Relaxed point defects in Sc3InN2 (P63/mmc)

Each is one defect in a periodic cell, named by the atoms that it adds and removes. Nearby atoms may have rearranged, and its site needn't be the most stable one. Unless it was free, the lattice is the bulk crystal's, which may come from another functional.

One interstitial Be atom (BeIn14N28Sc42), relaxed in r2SCAN with the lattice free:
85
Lattice="6.4959 5.6256 0 1.624 -8.4384 0 0 0 -19.9714" pbc="T T T"
Sc 3.248 -5.63 -19.966
Sc 0.002 -0.004 -19.966
Sc 3.248 -0.003 -19.966
N 4.857 -4.703 -18.652
N 3.248 -1.86 -18.652
N 6.514 -1.888 -18.652
N 1.629 -4.692 -18.641
N 1.625 0.934 -18.631
N 4.871 0.93 -18.641
N 6.495 3.75 -18.641
Sc 1.646 -6.574 -17.468
Sc 6.463 -3.783 -17.538
Sc 3.241 -3.71 -17.538
Sc 4.915 -0.957 -17.538
Sc 1.621 -0.92 -17.468
Sc 3.233 1.857 -17.468
Sc 6.497 1.871 -17.51
In 3.283 -5.228 -14.99
In 7.756 -2.988 -14.99
In 1.546 -2.803 -14.99
In 4.873 -2.817 -14.99
In 3.58 -0.234 -14.99
In 6.548 0.058 -14.99
Be 1.625 0.934 -14.991
In 4.9 2.734 -14.99
Sc 1.646 -6.574 -12.511
Sc 1.621 -0.92 -12.511
Sc 3.233 1.857 -12.511
Sc 6.497 1.871 -12.469
Sc 6.463 -3.783 -12.441
Sc 3.241 -3.71 -12.441
Sc 4.915 -0.957 -12.441
N 1.629 -4.692 -11.338
N 4.857 -4.703 -11.327
N 3.248 -1.86 -11.327
N 6.514 -1.887 -11.327
N 1.625 0.934 -11.349
N 4.871 0.93 -11.338
N 6.495 3.75 -11.338
Sc 3.248 -5.63 -10.014
Sc 1.619 -2.807 -10.007
Sc 4.873 -2.817 -9.987
Sc 0.002 -0.004 -10.014
Sc 3.248 -0.003 -10.014
Sc 6.508 -0.004 -10.007
Sc 4.868 2.799 -10.007
N 1.627 -6.567 -8.668
N 3.249 -3.751 -8.665
N 6.495 -3.756 -8.665
N 1.624 -0.94 -8.668
N 4.876 -0.942 -8.665
N 3.248 1.87 -8.668
N 6.497 1.871 -8.668
Sc 1.625 -4.69 -7.535
Sc 4.872 -4.694 -7.532
Sc 3.248 -1.877 -7.532
Sc 6.499 -1.879 -7.532
Sc 1.625 0.934 -7.536
Sc 4.874 0.933 -7.535
Sc 6.495 3.746 -7.535
In 3.243 -5.631 -5.004
In 1.624 -2.816 -5.004
In 4.873 -2.817 -5.004
In 0.006 -0.008 -5.004
In 3.25 0.003 -5.004
In 6.498 -0.003 -5.004
In 4.873 2.808 -5.004
Sc 1.625 -4.69 -2.473
Sc 4.872 -4.694 -2.476
Sc 3.248 -1.877 -2.476
Sc 6.499 -1.879 -2.476
Sc 1.625 0.934 -2.472
Sc 4.874 0.933 -2.473
Sc 6.495 3.746 -2.473
N 1.627 -6.567 -1.34
N 3.249 -3.751 -1.343
N 6.495 -3.756 -1.343
N 1.624 -0.94 -1.34
N 4.876 -0.942 -1.343
N 3.248 1.87 -1.34
N 6.497 1.871 -1.341
Sc 1.619 -2.807 -0.001
Sc 4.873 -2.817 -0.021
Sc 6.508 -0.004 -0.001
Sc 4.868 2.799 -0.001
